Relaxed crystal structures

La2Ge2Br (R-3m), relaxed in r2SCAN+rVV10:
{"group": "R-3m", "cell": {"a": 4.379, "c": 24.257}, "sites": [["La", "6c", 0, 0, 0.4213], ["Ge", "6c", 0, 0, 0.1681], ["Br", "3a", 0, 0, 0]]}

La2Ge2Br (I41/amd), relaxed in r2SCAN+rVV10:
{"group": "I4_1/amd", "origin": 1, "cell": {"a": 4.11, "c": 33.944}, "sites": [["La", "8e", 0, 0, 0.1773], ["Ge", "8e", 0, 0, 0.6482], ["Br", "4b", 0, 0, 0.5]]}

LaGe2 (I41/amd), relaxed in r2SCAN+rVV10:
{"group": "I4_1/amd", "origin": 1, "cell": {"a": 4.298, "c": 15.47}, "sites": [["La", "4a", 0, 0, 0], ["Ge", "8e", 0, 0, 0.4182]]}

La3Ge4Br (P-4m2), relaxed in r2SCAN+rVV10:
{"group": "P-4m2", "cell": {"a": 4.199, "c": 12.175}, "sites": [["La", "1a", 0, 0, 0], ["La", "2g", 0, 0.5, 0.3022], ["Ge", "2f", 0.5, 0.5, 0.1069], ["Ge", "2g", 0, 0.5, 0.7733], ["Br", "1d", 0, 0, 0.5]]}

LaGeBr (P4/nmm), relaxed in r2SCAN+rVV10:
{"group": "P4/nmm", "origin": 1, "cell": {"a": 4.123, "c": 9.267}, "sites": [["Ge", "2a", 0, 0, 0], ["La", "2c", 0, 0.5, 0.2491], ["Br", "2c", 0, 0.5, 0.6202]]}

La4Ge4Br (I-4m2), relaxed in r2SCAN+rVV10:
{"group": "I-4m2", "cell": {"a": 4.211, "c": 28.299}, "sites": [["La", "4f", 0, 0.5, 0.0846], ["La", "4e", 0, 0, 0.206], ["Ge", "4f", 0, 0.5, 0.8816], ["Ge", "4e", 0, 0, 0.6749], ["Br", "2a", 0, 0, 0]]}

La2Ge2Br (I41/amd), relaxed in r2SCAN:
{"group": "I4_1/amd", "origin": 1, "cell": {"a": 4.144, "c": 33.928}, "sites": [["La", "8e", 0, 0, 0.1773], ["Ge", "8e", 0, 0, 0.6481], ["Br", "4a", 0, 0, 0]]}
